Relaxed point defects in AgInSeS (I212121)

Each is one defect in a periodic cell, named by the atoms that it adds and removes. Nearby atoms may have rearranged, and its site needn't be the most stable one. Unless it was free, the lattice is the bulk crystal's, which may come from another functional.

One interstitial In atom (Ag12In13S12Se12, charge +1), loosely relaxed in r2SCAN+rVV10:
49
Lattice="-2.9377 -9.122 -5.7722 2.9377 -9.122 5.7722 -11.7509 0 0" pbc="T T T"
Ag -2.743 -7.566 -4.738
Ag -8.806 -7.528 -4.525
In -11.782 -10.634 -4.255
In -6.038 -10.537 -4.184
Se -4.387 -8.991 -2.989
Se -1.659 -12.146 -2.871
Se -10.407 -8.989 -2.877
Se -7.371 -6.053 -2.888
Se -1.704 -6.052 -2.889
Se -7.533 -12.075 -2.763
In -11.841 -13.693 -1.449
In -6.092 -13.678 -1.355
In -5.953 -7.641 -1.423
Ag -8.798 -4.358 -1.425
In -11.94 -7.522 -1.332
Ag -9.065 -10.441 -1.169
Ag -3.236 -4.458 -1.228
Ag -3.36 -10.496 -1.141
S -9.719 -6.61 -0.376
S -1.488 -15.17 -0.061
S -10.329 -12.327 -0.058
S -4.381 -12.452 -0.039
S -7.191 -9.239 0.022
S -1.582 -9.111 0.028
S -4.417 -6.315 0.023
S -1.709 -2.78 0.023
S -10.31 -0.262 -0.049
S -4.542 -0.132 0.04
S -7.487 -15.144 0.06
S -7.368 -2.982 0.109
In -0.869 -5.212 0.514
Ag 0.141 -10.571 1.125
Ag -9.911 -4.737 1.149
Ag -5.633 -4.512 1.17
Ag -5.566 -10.738 1.256
In -2.853 -13.758 1.443
In -8.947 -13.728 1.468
In -8.615 -7.843 1.488
In -3.077 -7.793 1.531
Se -7.43 -12.118 2.793
Se -1.484 -12.041 2.801
Se -7.342 -5.979 2.777
Se 1.373 -9.067 2.909
Se -1.677 -6.145 2.995
Se -4.63 -9.122 3.078
In -8.93 -10.675 4.311
In -3.041 -10.69 4.371
Ag -0.153 -7.631 4.603
Ag -6.22 -7.46 4.628

One interstitial In atom (Ag12In13S12Se12, charge +2, atomic moments summing to 0.7 μB), loosely relaxed in r2SCAN+rVV10:
49
Lattice="-2.9377 -9.122 -5.7722 2.9377 -9.122 5.7722 -11.7509 0 0" pbc="T T T"
Ag -2.768 -7.519 -4.695
Ag -8.767 -7.506 -4.582
In -11.767 -10.656 -4.299
In -6.025 -10.51 -4.189
Se -4.371 -8.984 -2.971
Se -10.293 -9.064 -2.945
Se -7.408 -6.069 -2.858
Se -7.508 -12.08 -2.794
Se -1.657 -12.091 -2.827
Se -1.633 -6.04 -2.807
In -11.961 -7.757 -1.502
In -11.847 -13.666 -1.415
In -6.05 -13.671 -1.399
In -5.959 -7.646 -1.431
Ag -8.86 -4.418 -1.351
Ag -3.205 -4.49 -1.152
Ag -9.054 -10.52 -1.148
Ag -3.388 -10.5 -1.117
S -10.019 -6.57 -0.305
S -7.459 -15.156 -0.006
S -1.497 -15.141 -0.01
S -4.398 -12.457 -0.025
S -10.309 -12.352 0.001
S -7.254 -9.194 0.024
S -1.566 -9.156 0.03
S -4.421 -6.331 0.031
S -1.676 -2.735 -0.014
S -10.303 -0.201 -0.017
S -4.53 -0.135 0.001
S -7.371 -3.011 0.077
In -0.84 -5.074 0.532
Ag -5.605 -10.702 1.203
Ag 0.144 -10.612 1.176
Ag -9.912 -4.677 1.203
Ag -5.636 -4.517 1.165
In -8.861 -13.738 1.469
In -2.899 -13.746 1.492
In -8.707 -7.817 1.469
In -3.082 -7.833 1.502
Se -7.411 -5.954 2.733
Se -7.373 -12.111 2.8
Se -1.462 -12.092 2.846
Se 1.356 -9.068 2.93
Se -1.586 -6.156 2.909
Se -4.63 -9.121 3.057
In -3.043 -10.701 4.344
In -8.86 -10.63 4.284
Ag -0.137 -7.59 4.648
Ag -6.235 -7.435 4.567

S in place of one Ag atom (Ag11In12S13Se12, charge +1), loosely relaxed in r2SCAN+rVV10:
48
Lattice="-2.9377 -9.122 -5.7722 2.9377 -9.122 5.7722 -11.7509 0 0" pbc="T T T"
Ag -8.508 -7.499 -4.651
In -11.708 -10.764 -4.389
In -5.811 -10.747 -4.271
Se -10.277 -9.026 -3.091
Se -4.343 -9.067 -3.005
Se -1.631 -5.868 -2.947
Se -7.41 -12.161 -2.807
Se -1.55 -12.08 -2.815
Se -7.439 -6.106 -2.691
In -11.669 -13.611 -1.569
In -5.919 -13.785 -1.46
In -11.884 -7.767 -1.544
In -5.898 -7.786 -1.417
Ag -9.016 -10.489 -1.314
Ag -3.302 -10.598 -1.179
Ag -9.088 -4.526 -1.107
Ag -3.036 -16.582 -0.991
Ag -3.356 -4.431 -1.043
S -10.409 -6.373 -0.076
S -7.362 -15.208 -0.009
S -4.394 -12.467 0.033
S -10.261 -12.267 -0.039
S -1.526 -9.143 -0.049
S -4.353 -6.416 0.008
S -7.295 -3.084 -0.007
S -1.491 -3.073 -0.012
S -10.257 -0.303 -0.036
S -4.355 -0.241 0.029
S -1.319 -14.993 0.136
S -7.368 -9.144 0.055
S 0.4 -15.976 0.956
Ag -5.588 -4.583 1.134
Ag -5.627 -10.612 1.196
Ag 0.212 -10.502 1.191
Ag 0.247 -4.506 1.168
In -8.688 -13.608 1.333
In -8.86 -7.681 1.42
In -2.812 -7.683 1.515
In -3.019 -13.678 1.703
Se -7.318 -6.056 2.735
Se -7.27 -12.104 2.844
Se -1.411 -12.049 2.829
Se -1.321 -6.057 2.893
Se -4.441 -9.06 2.973
Se 1.38 -9.038 3.031
In -8.88 -10.708 4.34
In -2.984 -10.661 4.37
Ag -6.126 -7.557 4.564

Se in place of one Ag atom (Ag11In12S12Se13, charge +1), loosely relaxed in r2SCAN+rVV10:
48
Lattice="-2.9377 -9.122 -5.7722 2.9377 -9.122 5.7722 -11.7509 0 0" pbc="T T T"
Ag -8.473 -7.499 -4.641
In -5.857 -10.759 -4.255
In -11.688 -10.739 -4.342
Se -10.241 -9.015 -3.063
Se -4.4 -9.082 -2.986
Se -1.54 -5.9 -2.876
Se -7.449 -12.173 -2.794
Se -1.545 -12.053 -2.805
Se -7.434 -6.064 -2.703
In -5.916 -13.768 -1.461
In -11.712 -13.639 -1.536
In -11.836 -7.756 -1.501
In -5.941 -7.765 -1.417
Ag -9.055 -10.519 -1.264
Ag -3.305 -10.584 -1.175
Ag -9.112 -4.518 -1.117
Ag -3.319 -4.448 -1.063
Ag -3.147 -16.608 -1.026
S -1.516 -9.141 -0.05
S -10.165 -0.277 -0.119
S -7.32 -15.18 0.029
S -1.401 -15.06 0.049
S -4.395 -12.456 0.033
S -10.283 -12.306 -0.004
S -10.379 -6.367 -0.031
S -4.368 -6.409 -0.01
S -7.329 -3.066 -0.007
S -1.492 -3.059 0.013
S -4.389 -0.271 0.025
S -7.381 -9.15 0.058
Se 0.485 -16.198 0.954
Ag -5.587 -4.556 1.091
Ag -5.616 -10.603 1.177
Ag 0.21 -10.505 1.191
Ag 0.266 -4.482 1.174
In -8.676 -13.604 1.373
In -8.843 -7.69 1.451
In -2.818 -7.673 1.489
In -2.972 -13.713 1.635
Se -7.334 -6.003 2.704
Se -1.407 -12.072 2.822
Se -7.273 -12.053 2.864
Se -1.347 -6.035 2.857
Se -4.434 -9.052 2.958
Se 1.358 -9.029 3.037
In -3 -10.685 4.344
In -8.918 -10.688 4.355
Ag -6.047 -7.445 4.491

Se in place of one Ag atom (Ag11In12S12Se13, charge +2, atomic moments summing to 0.7 μB), loosely relaxed in r2SCAN+rVV10:
48
Lattice="-2.9377 -9.122 -5.7722 2.9377 -9.122 5.7722 -11.7509 0 0" pbc="T T T"
Ag -8.615 -7.494 -4.597
In -11.677 -10.754 -4.333
In -5.812 -10.71 -4.269
Se -10.264 -9.041 -3.027
Se -1.573 -12.119 -2.881
Se -4.296 -9.127 -2.919
Se -1.601 -5.92 -2.939
Se -7.401 -12.166 -2.839
Se -7.397 -6.12 -2.719
In -11.702 -13.616 -1.58
In -11.858 -7.742 -1.494
In -5.905 -13.741 -1.446
In -5.862 -7.764 -1.402
Ag -8.933 -10.546 -1.311
Ag -3.13 -10.694 -1.161
Ag -8.994 -4.547 -1.167
Ag -3.273 -4.452 -1.126
S -10.286 -12.265 -0.057
S -10.365 -6.325 -0.082
S -7.369 -15.176 -0.015
S -7.357 -9.125 0.045
S -1.541 -9.089 -0.004
S -4.351 -6.349 0.004
S -7.31 -3.038 -0.016
S -1.497 -3.036 -0.015
S -10.245 -0.313 -0.047
S -1.404 -14.986 0.057
S -4.433 -12.403 0.08
S -4.359 -0.171 0.074
Se 0.393 -16.223 0.913
Ag -5.66 -4.572 1.131
Ag 0.16 -10.54 1.161
Ag 0.134 -4.575 1.151
In -8.715 -13.59 1.327
Ag -5.679 -10.583 1.257
In -8.849 -7.67 1.407
In -2.857 -7.622 1.536
In -3.003 -13.665 1.671
Se -7.313 -6.054 2.744
Se -1.418 -12.025 2.839
Se -7.278 -12.114 2.856
Se -1.336 -6.046 2.911
Se 1.367 -9.053 2.975
Se -4.469 -9.037 3.013
In -8.916 -10.71 4.295
In -2.951 -10.62 4.407
Ag -6.139 -7.553 4.593
Ag -0.064 -7.517 4.708

Se in place of one In atom (Ag12In11S12Se13, charge +1), loosely relaxed in r2SCAN+rVV10:
48
Lattice="-2.9377 -9.122 -5.7722 2.9377 -9.122 5.7722 -11.7509 0 0" pbc="T T T"
Ag -8.566 -7.517 -4.569
Ag -2.699 -7.509 -4.643
In -11.717 -10.695 -4.303
In -5.787 -10.665 -4.312
Se -10.227 -9.058 -2.973
Se -4.308 -9.027 -2.953
Se -7.369 -12.063 -2.808
Se -1.547 -12.089 -2.792
Se -7.398 -5.994 -2.77
Se -1.539 -6.009 -2.8
In -11.814 -13.743 -1.466
In -5.954 -13.74 -1.46
In -5.942 -7.68 -1.475
In -11.774 -7.628 -1.48
Ag -9.036 -10.565 -1.184
Ag -9.075 -4.49 -1.154
Ag -3.129 -10.536 -1.134
Ag -3.191 -4.507 -1.142
S -7.335 -15.186 0.013
S -1.5 -15.179 -0.018
S -10.259 -12.419 -0.031
S -4.399 -12.403 -0.032
S -7.334 -9.102 0.011
S -1.379 -9.131 0.037
S -10.291 -6.31 0.024
S -7.362 -2.978 -0.031
S -1.467 -3 -0.009
S -10.27 -0.229 -0.015
S -4.399 -0.208 0.016
S -4.456 -6.275 0.066
Ag -5.61 -10.569 1.178
Ag 0.308 -10.629 1.209
Ag 0.217 -4.481 1.186
Ag -5.685 -4.42 1.189
Se -2.925 -7.697 1.344
In -8.758 -13.733 1.468
In -2.901 -13.737 1.461
In -8.757 -7.659 1.462
Se -1.465 -6.074 2.724
Se -7.269 -12.087 2.791
Se -1.413 -12.102 2.811
Se -7.287 -5.999 2.792
Se -4.476 -8.992 2.967
Se 1.416 -9.042 2.979
In -8.851 -10.695 4.297
In -2.957 -10.673 4.32
Ag -6.129 -7.508 4.619
Ag -0.267 -7.503 4.564

Ag in place of one S atom (Ag13In12S11Se12, charge +1), relaxed in r2SCAN+rVV10:
48
Lattice="-2.9377 -9.122 -5.7722 2.9377 -9.122 5.7722 -11.7509 0 0" pbc="T T T"
Ag -2.894 -7.632 -4.649
Ag -8.789 -7.655 -4.501
In -11.772 -10.741 -4.318
In -5.886 -10.661 -4.312
Se -1.563 -6.074 -2.96
Se -7.403 -12.229 -2.873
Se -4.355 -9.12 -2.932
Se -7.39 -6.1 -2.862
Se -1.463 -12.262 -2.833
Se -10.307 -9.18 -2.844
Ag -8.4 -10.27 -1.502
In -5.825 -7.597 -1.459
In -11.783 -7.532 -1.481
In -5.873 -13.767 -1.425
In -11.633 -13.666 -1.294
Ag -3.03 -10.724 -1.319
Ag -8.835 -4.553 -1.198
Ag -2.902 -4.582 -1.19
S -1.613 -8.946 -0.153
S -7.343 -15.137 0.032
S -1.469 -15.138 -0.043
S -4.401 -12.35 -0.008
Ag -10.283 -11.667 -0.002
S -10.281 -6.223 0.003
S -4.405 -6.178 -0.003
S -7.335 -2.937 -0.027
S -1.471 -2.939 0.024
S -10.281 -0.224 0.002
S -4.407 -0.15 -0.004
S -7.201 -8.945 0.143
Ag -5.91 -4.586 1.186
Ag 0.03 -4.548 1.205
In -8.922 -13.66 1.291
Ag -5.777 -10.727 1.292
In -2.933 -13.762 1.418
Ag -0.412 -10.259 1.493
In -2.988 -7.599 1.453
In -8.778 -7.535 1.479
Se -7.332 -12.261 2.83
Se -10.246 -9.189 2.839
Se -1.403 -12.226 2.862
Se -4.455 -9.129 2.919
Se -1.418 -6.108 2.855
Se -7.243 -6.082 2.958
In -8.779 -10.748 4.318
In -2.923 -10.664 4.303
Ag -0.014 -7.666 4.484
Ag -5.91 -7.647 4.641

Ag in place of one S atom (Ag13In12S11Se12, charge -1), loosely relaxed in r2SCAN+rVV10:
48
Lattice="-2.9377 -9.122 -5.7722 2.9377 -9.122 5.7722 -11.7509 0 0" pbc="T T T"
Ag -2.886 -7.332 -4.582
In -5.873 -10.601 -4.355
In -11.868 -10.607 -4.285
Ag -9.03 -7.917 -4.261
Se -1.742 -12.253 -3.194
Se -12.916 -5.932 -3.157
Se -4.371 -9.005 -2.95
Se -7.262 -12.302 -2.924
Se -7.539 -6.163 -2.791
Se -10.258 -9.511 -2.541
In -11.673 -7.576 -1.594
In -5.724 -13.851 -1.47
Ag -3.002 -10.717 -1.444
In -5.829 -7.513 -1.406
Ag -2.662 -4.763 -1.403
In -12.071 -13.231 -1.15
Ag -8.608 -4.602 -0.853
Ag -7.705 -11.067 -0.703
S -1.636 -8.832 -0.217
S -1.566 -2.79 -0.185
S -1.678 -15.155 -0.096
S -10.278 -18.234 -0.001
S -4.404 -12.294 -0.004
Ag -10.282 -11.564 -0.028
S -10.276 -6.269 -0.007
S -4.402 -6.007 -0.001
S -4.402 -0.041 0.001
S -7.136 -15.149 0.093
S -7.165 -8.83 0.211
S -7.239 -2.793 0.18
Ag -1.098 -11.075 0.698
Ag -0.204 -4.609 0.838
In -8.501 -13.22 1.135
Ag -5.796 -10.712 1.44
In -2.975 -7.518 1.398
Ag -6.142 -4.76 1.404
In -3.085 -13.849 1.466
In -8.881 -7.579 1.582
Se -10.3 -9.507 2.537
Se -1.269 -6.163 2.786
Se -1.545 -12.301 2.92
Se -4.432 -9.003 2.952
Se -7.643 -5.933 3.15
Se -7.07 -12.247 3.178
In -8.69 -10.602 4.279
Ag 0.216 -7.918 4.255
In -2.929 -10.599 4.357
Ag -5.926 -7.328 4.579

Ag in place of one Se atom (Ag13In12S12Se11, charge +1), loosely relaxed in r2SCAN+rVV10:
48
Lattice="-2.9377 -9.122 -5.7722 2.9377 -9.122 5.7722 -11.7509 0 0" pbc="T T T"
Ag -2.729 -7.444 -4.631
In -5.808 -10.687 -4.322
In -11.603 -10.517 -4.146
Ag -9.561 -9.089 -2.985
Se -4.361 -9.03 -2.994
Se -7.439 -12.145 -2.918
Se -1.471 -12.082 -2.837
Se -1.417 -6.109 -2.784
Se -7.464 -5.954 -2.753
In -11.632 -7.863 -1.625
In -5.94 -13.736 -1.496
In -5.905 -7.61 -1.495
In -11.814 -13.739 -1.436
Ag -3.097 -4.563 -1.256
Ag -3.17 -10.625 -1.246
Ag -8.716 -10.896 -0.956
Ag -9.121 -4.455 -1.028
S -1.445 -9.119 -0.108
S -7.455 -8.993 -0.081
S -1.55 -15.153 -0.006
S -7.387 -15.148 -0.027
S -4.488 -12.343 -0.018
S -10.359 -6.369 -0.034
S -4.403 -6.294 -0.016
S -1.491 -3.01 -0.02
S -10.358 -12.385 0.097
S -7.412 -2.921 0.053
S -10.25 -0.193 0.09
S -4.571 -0.25 0.126
Ag -5.439 -16.367 0.975
Ag -5.802 -10.512 1.118
Ag -5.795 -4.552 1.068
Ag 0.248 -4.464 1.139
Ag 0.126 -10.516 1.257
In -2.956 -13.683 1.436
In -2.82 -7.653 1.377
In -8.762 -13.719 1.506
In -8.865 -7.62 1.507
Se -7.274 -12.076 2.841
Se -1.452 -12.117 2.842
Se -7.314 -6.03 2.82
Se -1.394 -6.008 2.786
Se -4.448 -9.038 2.866
Se 1.394 -9.062 3.057
In -3.068 -10.695 4.278
In -8.811 -10.669 4.384
Ag -6.086 -7.591 4.559
Ag -0.355 -7.583 4.664

Ag in place of one Se atom (Ag13In12S12Se11, charge +3), relaxed in r2SCAN+rVV10:
48
Lattice="-2.9377 -9.122 -5.7722 2.9377 -9.122 5.7722 -11.7509 0 0" pbc="T T T"
Ag -2.95 -7.718 -4.719
In -5.678 -10.773 -4.34
Ag -9.007 -10.205 -3.887
Se -13.26 -6.163 -3.061
Se -7.33 -12.28 -2.988
Se -4.401 -9.063 -2.922
Se -7.461 -5.944 -2.76
Se -1.521 -11.925 -2.534
In -5.962 -7.597 -1.459
In -5.847 -13.751 -1.392
In -11.772 -13.728 -1.39
Ag -2.925 -4.638 -1.312
Ag -8.472 -10.882 -1.122
Ag -8.897 -4.258 -1.147
Ag -3.295 -10.394 -0.971
In -12.147 -7.129 -1.025
S -4.328 -6.321 -0.088
S -1.38 -3.054 -0.074
S -10.339 -0.237 -0.133
S -7.278 -15.196 0.037
S -1.502 -15.126 0.038
S -10.195 -12.343 -0.03
S -7.465 -8.965 -0.017
S -10.212 -6.103 0.011
S -4.412 -12.339 0.05
S -1.46 -9.009 0.083
S -4.411 -0.269 0.05
S -7.147 -2.872 0.199
Ag -5.779 -10.507 1.048
In -9.384 -2.182 0.973
Ag -5.387 -16.521 1.059
Ag 0.187 -10.649 1.134
Ag -5.794 -4.816 1.176
In -8.695 -13.704 1.444
Ag 0.312 -4.325 1.373
In -2.904 -13.693 1.509
In -8.896 -7.624 1.534
In -2.984 -7.632 1.551
Se -1.346 -12.133 2.839
Se -7.279 -12.041 2.803
Se -1.399 -5.993 2.789
Se 1.214 -9.016 2.94
Se -7.346 -6.085 2.89
Se -4.558 -9.093 2.955
In -2.952 -10.665 4.176
In -8.977 -10.632 4.154
Ag -6.002 -7.53 4.647
Ag -0.278 -7.466 4.66

Ag in place of one Se atom (Ag13In12S12Se11, charge -1), loosely relaxed in r2SCAN+rVV10:
48
Lattice="-2.9377 -9.122 -5.7722 2.9377 -9.122 5.7722 -11.7509 0 0" pbc="T T T"
Ag -2.676 -7.468 -4.604
In -11.397 -10.554 -4.485
In -5.821 -10.717 -4.283
Ag -9.48 -9.096 -3.422
Se -4.337 -9.06 -2.968
Se -13.125 -11.975 -2.881
Se -7.402 -6.072 -2.816
Se -7.509 -11.941 -2.726
Se -12.942 -6.379 -2.738
In -11.845 -13.68 -1.484
In -6.003 -13.658 -1.474
In -11.233 -8.13 -1.415
In -5.881 -7.673 -1.408
Ag -2.914 -4.839 -1.427
Ag -3.073 -10.651 -1.245
Ag -9.273 -4.576 -1.201
Ag -9.398 -10.241 -0.956
S -7.362 -3.238 -0.248
S -7.396 -15.195 -0.084
S -1.483 -15.18 -0.029
S -10.258 -12.428 -0.004
S -4.439 -12.366 0.016
S -1.506 -9.066 -0.039
S -1.593 -3.065 -0.043
S -10.427 -0.336 0.023
S -7.339 -9.055 0.079
S -4.44 -6.248 0.052
S -4.522 -0.283 0.09
S -10.394 -6.273 0.169
Ag -5.365 -16.297 0.8
Ag 0.125 -10.621 1.129
Ag 0.203 -4.34 1.236
Ag -5.642 -10.554 1.282
Ag -5.718 -4.395 1.27
In -2.903 -13.74 1.433
In -2.857 -7.63 1.421
In -8.813 -13.834 1.488
In -8.758 -7.546 1.501
Se -1.328 -12.218 2.81
Se -7.374 -12.115 2.775
Se -1.454 -5.957 2.847
Se 1.367 -9.069 2.891
Se -7.252 -6.011 2.904
Se -4.383 -9.045 3.018
In -2.979 -10.829 4.268
In -8.964 -10.717 4.293
Ag -0.226 -7.65 4.529
Ag -6.198 -7.699 4.633

Ag in place of one In atom (Ag13In11S12Se12, charge -2), loosely relaxed in r2SCAN+rVV10:
48
Lattice="-2.9377 -9.122 -5.7722 2.9377 -9.122 5.7722 -11.7509 0 0" pbc="T T T"
Ag -8.517 -7.518 -4.708
Ag -2.722 -7.493 -4.513
In -11.684 -10.68 -4.305
In -5.845 -10.711 -4.306
Se -10.192 -9.008 -3.031
Se -4.406 -9.045 -2.957
Se -7.423 -5.988 -2.867
Se -7.4 -12.108 -2.787
Se -1.499 -12.093 -2.806
Se -1.495 -5.987 -2.741
In -5.847 -13.763 -1.501
In -11.794 -13.743 -1.456
In -11.811 -7.726 -1.431
In -5.913 -7.546 -1.427
Ag -9.058 -10.552 -1.212
Ag -3.147 -10.532 -1.164
Ag -9.046 -4.487 -1.184
Ag -3.292 -4.467 -1.149
S -7.342 -15.16 -0.021
S -1.463 -15.15 0.028
S -10.226 -12.432 -0.017
S -4.438 -12.333 0.013
S -1.385 -9.17 -0.033
S -7.364 -9.062 -0.027
S -10.281 -6.314 -0.01
S -4.401 -6.329 0.018
S -7.354 -3.023 0.026
S -1.481 -3.029 0
S -4.39 -0.285 -0.039
S -10.337 -0.228 0.07
Ag 0.311 -10.579 1.106
Ag -5.603 -4.499 1.121
Ag -5.623 -10.479 1.211
Ag 0.183 -4.535 1.247
In -2.898 -13.668 1.443
Ag -2.83 -7.724 1.399
In -8.737 -13.772 1.482
In -8.773 -7.65 1.46
Se -7.3 -12.07 2.802
Se -1.425 -12.042 2.789
Se -7.287 -6.023 2.817
Se -1.406 -6.028 2.807
Se -4.484 -9.014 3.005
Se 1.415 -9.05 2.987
In -8.871 -10.696 4.339
In -3.081 -10.662 4.268
Ag -6.09 -7.594 4.601
Ag -0.274 -7.487 4.62

Ag in place of one In atom (Ag13In11S12Se12, charge -1, atomic moments summing to 0.8 μB), loosely relaxed in r2SCAN+rVV10:
48
Lattice="-2.9377 -9.122 -5.7722 2.9377 -9.122 5.7722 -11.7509 0 0" pbc="T T T"
Ag -8.566 -7.533 -4.668
Ag -2.72 -7.505 -4.516
In -11.699 -10.663 -4.308
In -5.841 -10.7 -4.301
Se -4.377 -9.052 -2.961
Se -10.214 -9.015 -2.998
Se -7.422 -6.002 -2.86
Se -7.411 -12.109 -2.813
Se -1.511 -12.134 -2.848
Se -1.501 -5.982 -2.751
In -5.873 -13.729 -1.479
In -5.904 -7.57 -1.45
In -11.773 -13.726 -1.449
In -11.838 -7.719 -1.421
Ag -3.109 -10.592 -1.218
Ag -9.017 -10.546 -1.214
Ag -9.022 -4.532 -1.159
Ag -3.235 -4.466 -1.152
S -7.346 -15.155 -0.02
S -1.452 -15.136 0.025
S -10.228 -12.393 -0.012
S -4.439 -12.317 0.018
S -1.421 -9.183 -0.029
S -7.325 -9.066 -0.008
S -10.297 -6.319 0.003
S -4.431 -6.281 -0.003
S -7.366 -2.976 -0.011
S -1.462 -3.027 0.023
S -10.298 -0.188 0.022
S -4.383 -0.249 -0.022
Ag 0.282 -10.571 1.139
Ag -5.68 -4.495 1.118
Ag -5.656 -10.528 1.312
Ag -2.863 -7.675 1.318
Ag 0.122 -4.612 1.278
In -2.908 -13.678 1.442
In -8.747 -13.754 1.468
In -8.763 -7.66 1.455
Se -7.293 -12.095 2.839
Se -1.416 -12.062 2.791
Se -1.472 -6.083 2.836
Se -7.282 -6.019 2.806
Se -4.411 -8.975 2.964
Se 1.415 -9.046 2.987
In -8.872 -10.684 4.342
In -3.019 -10.654 4.276
Ag -6.051 -7.596 4.553
Ag -0.239 -7.486 4.624

In in place of one S atom (Ag12In13S11Se12, charge +1), relaxed in r2SCAN+rVV10:
48
Lattice="-2.9377 -9.122 -5.7722 2.9377 -9.122 5.7722 -11.7509 0 0" pbc="T T T"
S -13.236 -9.132 -5.746
Ag -3.006 -7.474 -4.559
In -11.871 -10.665 -4.355
Ag -8.898 -7.755 -4.383
In -5.935 -10.653 -4.314
Se -1.828 -12.225 -3.233
Se -13.117 -6.034 -3.018
Se -7.384 -12.324 -2.898
Se -4.379 -9.117 -2.93
Se -7.446 -6.145 -2.816
Se -10.338 -9.311 -2.734
In -12.105 -13.471 -1.531
Ag -8.366 -10.453 -1.462
In -11.789 -7.591 -1.451
In -5.818 -13.788 -1.398
In -5.835 -7.618 -1.438
Ag -2.969 -10.753 -1.347
Ag -2.801 -4.758 -1.256
Ag -8.544 -4.709 -0.846
S -1.6 -15.108 -0.085
S -1.628 -8.986 -0.111
S -1.616 -2.849 -0.119
S -4.426 -12.291 0.015
In -10.309 -11.954 0.022
S -10.309 -6.276 0.033
S -4.43 -6.175 0.017
S -4.433 -0.097 0.019
S -7.262 -15.102 0.126
S -7.222 -8.983 0.144
S -7.236 -2.844 0.154
Ag -0.331 -4.71 0.92
Ag -6.075 -4.768 1.287
In -3.035 -13.779 1.437
Ag -5.89 -10.76 1.376
Ag -0.472 -10.421 1.514
In -8.806 -7.594 1.494
In -3.024 -7.623 1.464
In -8.501 -13.458 1.574
Se -10.244 -9.316 2.785
Se -1.464 -12.312 2.925
Se -1.413 -6.168 2.866
Se -4.48 -9.123 2.955
Se -7.482 -6.042 3.069
Se -7.011 -12.228 3.273
In -2.924 -10.652 4.341
In -8.716 -10.675 4.409
Ag 0.054 -7.776 4.424
Ag -5.835 -7.49 4.597

In in place of one S atom (Ag12In13S11Se12, charge +3), relaxed in r2SCAN+rVV10:
48
Lattice="-2.9377 -9.122 -5.7722 2.9377 -9.122 5.7722 -11.7509 0 0" pbc="T T T"
Ag -8.509 -7.665 -4.759
Ag -2.538 -7.457 -4.609
In -11.685 -10.721 -4.353
In -5.796 -10.743 -4.318
Se -4.373 -8.964 -3.095
Se -10.338 -8.947 -3.026
Se -7.41 -12.21 -2.884
Se -7.466 -6.074 -2.914
Se -13.15 -5.961 -2.807
Se -1.58 -11.878 -2.689
In -12.381 -14.071 -1.901
Ag -8.627 -10.271 -1.662
In -5.895 -13.77 -1.479
In -5.902 -7.611 -1.52
Ag -9.139 -4.513 -1.45
In -11.919 -7.73 -1.335
Ag -3.49 -10.457 -1.187
Ag -3.035 -4.568 -1.07
S -7.335 -15.276 -0.095
S -7.494 -3.081 -0.112
S -4.381 -0.389 -0.078
S -1.482 -15.283 0.022
S -4.427 -12.417 -0.019
S -7.242 -9.078 0.016
S -1.664 -9.124 0.009
S -10.307 -6.275 -0.035
S -4.455 -6.283 -0.004
S -10.294 -0.253 0.017
S -1.383 -3.089 0.069
In -9.676 -11.533 0.626
Ag -5.779 -4.472 1.048
Ag -5.395 -10.473 1.133
In -2.921 -13.77 1.397
In -8.697 -7.595 1.357
Ag 0.372 -4.482 1.37
In -2.986 -7.611 1.503
Ag -0.275 -10.348 1.632
In -7.909 -14.38 2.084
Se -7.375 -11.896 2.589
Se -1.39 -6.046 2.792
Se -7.34 -5.934 2.819
Se -1.43 -12.278 2.885
Se -10.232 -9.024 2.932
Se -4.503 -9.004 3.057
In -3.052 -10.76 4.269
In -8.889 -10.707 4.406
Ag -0.302 -7.605 4.599
Ag -6.277 -7.504 4.611

In in place of one S atom (Ag12In13S11Se12, charge -1), relaxed in r2SCAN+rVV10:
48
Lattice="-2.9377 -9.122 -5.7722 2.9377 -9.122 5.7722 -11.7509 0 0" pbc="T T T"
Ag -8.38 -7.476 -4.666
Ag -2.74 -7.508 -4.622
In -11.754 -10.77 -4.363
In -5.829 -10.754 -4.294
Se -10.327 -8.94 -3.224
Se -1.549 -12.249 -2.972
Se -4.35 -9.089 -2.998
Se -7.417 -12.156 -2.769
Se -1.475 -6.064 -2.843
Se -7.384 -5.995 -2.745
Ag -8.647 -10.054 -1.662
In -11.858 -7.752 -1.502
In -5.837 -7.623 -1.472
In -5.907 -13.793 -1.411
Ag -3.096 -10.759 -1.383
In -11.685 -13.635 -1.269
Ag -3.043 -4.567 -1.254
Ag -9.1 -4.604 -0.98
S -1.67 -9.086 -0.064
S -7.265 -15.23 0.036
S -1.543 -15.237 -0.042
S -4.398 -12.397 0
In -10.273 -11.524 -0.005
S -10.281 -6.554 -0.001
S -4.407 -6.226 -0.002
S -1.485 -3.05 0.013
S -7.32 -3.049 -0.018
S -4.406 -0.326 -0.004
S -10.28 -0.22 -0.003
S -7.146 -9.092 0.054
Ag 0.294 -4.6 0.98
In -8.87 -13.63 1.272
Ag -5.763 -4.565 1.254
In -2.892 -13.799 1.414
Ag -5.711 -10.759 1.364
In -8.702 -7.753 1.497
In -2.976 -7.617 1.468
Ag -0.166 -10.057 1.636
Se -1.424 -5.994 2.739
Se -1.386 -12.156 2.765
Se -7.334 -6.066 2.838
Se -7.249 -12.249 2.968
Se -4.463 -9.089 2.991
Se 1.514 -8.951 3.21
In -2.982 -10.753 4.282
In -8.801 -10.771 4.356
Ag -6.066 -7.507 4.617
Ag -0.423 -7.484 4.653
